Relaxed structures from a DFT study of SiN adsorbed on Ir(211)

They can include metastable forms and reference structures, such as a clean host or a free molecule. Learned potentials proposed many of the starting structures, and made any amorphous part.

A slab (Ir72NSi), relaxed in rev-vdW-DF2 with the first 36 atoms held:
74
Lattice="10.5678 0 0 -2.1136 10.3543 0 0 0 22.5" pbc="T T F"
Ir 9.511 0.863 6
Ir 7.397 2.589 6
Ir 5.284 4.314 6
Ir 3.17 6.04 6
Ir 1.057 7.766 6
Ir -1.057 9.492 6
Ir 3.523 0 6.788
Ir 1.409 1.726 6.788
Ir -0.705 3.451 6.788
Ir 7.75 5.177 6.788
Ir 5.636 6.903 6.788
Ir 3.523 8.629 6.788
Ir 5.988 0.863 7.575
Ir 3.875 2.589 7.575
Ir 1.761 4.314 7.575
Ir -0.352 6.04 7.575
Ir 8.102 7.766 7.575
Ir 5.988 9.492 7.575
Ir 0 0 8.363
Ir 8.454 1.726 8.363
Ir 6.341 3.451 8.363
Ir 4.227 5.177 8.363
Ir 2.114 6.903 8.363
Ir 0 8.629 8.363
Ir 2.466 0.863 9.151
Ir 0.352 2.589 9.151
Ir 8.806 4.314 9.151
Ir 6.693 6.04 9.151
Ir 4.579 7.766 9.151
Ir 2.466 9.492 9.151
Ir 7.045 0 9.938
Ir 4.932 1.726 9.938
Ir 2.818 3.451 9.938
Ir 0.705 5.177 9.938
Ir -1.409 6.903 9.938
Ir 7.045 8.629 9.938
Ir 9.506 0.833 10.688
Ir 7.387 2.576 10.713
Ir 5.256 4.303 10.688
Ir 3.151 6.025 10.714
Ir 1.047 7.754 10.71
Ir -1.067 9.469 10.714
Ir 1.39 1.7 11.455
Ir 9.833 3.424 11.475
Ir 7.729 5.142 11.475
Ir 5.615 6.88 11.455
Ir 3.505 8.606 11.459
Ir 1.39 10.333 11.459
Ir 5.981 0.854 12.246
Ir 3.9 2.579 12.279
Ir 1.763 4.328 12.255
Ir -0.352 6.04 12.258
Ir 8.115 7.77 12.255
Ir 5.974 9.514 12.279
Ir 8.503 1.694 13.121
Ir 6.3 3.492 13.121
Ir 4.225 5.182 13.117
Ir -2.108 10.353 13.117
Ir 2.119 6.905 13.16
Ir 0.001 8.635 13.16
Ir 2.465 0.845 13.777
Ir 0.382 2.582 13.786
Ir 6.68 6.068 13.786
Ir 4.562 7.761 13.777
Ir 2.43 9.447 13.765
Ir 8.828 4.341 13.918
Ir 2.769 3.378 14.502
Ir 0.703 5.114 14.509
Ir 9.097 6.888 14.509
Ir 6.983 8.566 14.502
Ir 4.842 1.729 14.603
Ir 4.953 10.268 14.603
Si 7.502 2.717 15.032
N 6.463 1.444 15.718

A slab (Ir72NSi), relaxed in rev-vdW-DF2 with the first 36 atoms held:
74
Lattice="10.5678 0 0 -2.1136 10.3543 0 0 0 22.5" pbc="T T F"
Ir 9.511 0.863 6
Ir 7.397 2.589 6
Ir 5.284 4.314 6
Ir 3.17 6.04 6
Ir 1.057 7.766 6
Ir -1.057 9.492 6
Ir 3.523 0 6.788
Ir 1.409 1.726 6.788
Ir -0.705 3.451 6.788
Ir 7.75 5.177 6.788
Ir 5.636 6.903 6.788
Ir 3.523 8.629 6.788
Ir 5.988 0.863 7.575
Ir 3.875 2.589 7.575
Ir 1.761 4.314 7.575
Ir -0.352 6.04 7.575
Ir 8.102 7.766 7.575
Ir 5.988 9.492 7.575
Ir 0 0 8.363
Ir 8.454 1.726 8.363
Ir 6.341 3.451 8.363
Ir 4.227 5.177 8.363
Ir 2.114 6.903 8.363
Ir 0 8.629 8.363
Ir 2.466 0.863 9.151
Ir 0.352 2.589 9.151
Ir 8.806 4.314 9.151
Ir 6.693 6.04 9.151
Ir 4.579 7.766 9.151
Ir 2.466 9.492 9.151
Ir 7.045 0 9.938
Ir 4.932 1.726 9.938
Ir 2.818 3.451 9.938
Ir 0.705 5.177 9.938
Ir -1.409 6.903 9.938
Ir 7.045 8.629 9.938
Ir 9.509 0.86 10.699
Ir 7.384 2.568 10.711
Ir 5.264 4.299 10.721
Ir 3.156 6.022 10.718
Ir 1.045 7.744 10.721
Ir -1.074 9.474 10.711
Ir 7.734 5.151 11.447
Ir 1.387 10.334 11.447
Ir 1.388 1.698 11.458
Ir 9.841 3.425 11.458
Ir 5.615 6.882 11.454
Ir 3.506 8.603 11.454
Ir 5.989 0.865 12.25
Ir 8.104 7.766 12.249
Ir 5.989 9.492 12.249
Ir 3.869 2.607 12.259
Ir 1.752 4.302 12.259
Ir -0.333 6.038 12.259
Ir 8.445 1.717 13.138
Ir 6.332 3.448 13.13
Ir -0.001 8.619 13.13
Ir 8.448 10.343 13.138
Ir 4.254 5.134 13.205
Ir 2.066 6.921 13.206
Ir 2.44 0.795 13.77
Ir 0.32 2.549 13.776
Ir 8.745 4.276 13.77
Ir 6.736 6.016 13.782
Ir 2.433 9.529 13.783
Ir 4.625 7.822 13.868
Ir 4.867 1.658 14.497
Ir 2.749 3.31 14.548
Ir 0.579 5.082 14.548
Ir 9.106 6.826 14.497
Ir 7.023 8.565 14.494
Ir 4.874 10.32 14.494
N 3.489 6.43 14.631
Si 2.596 5.337 15.738
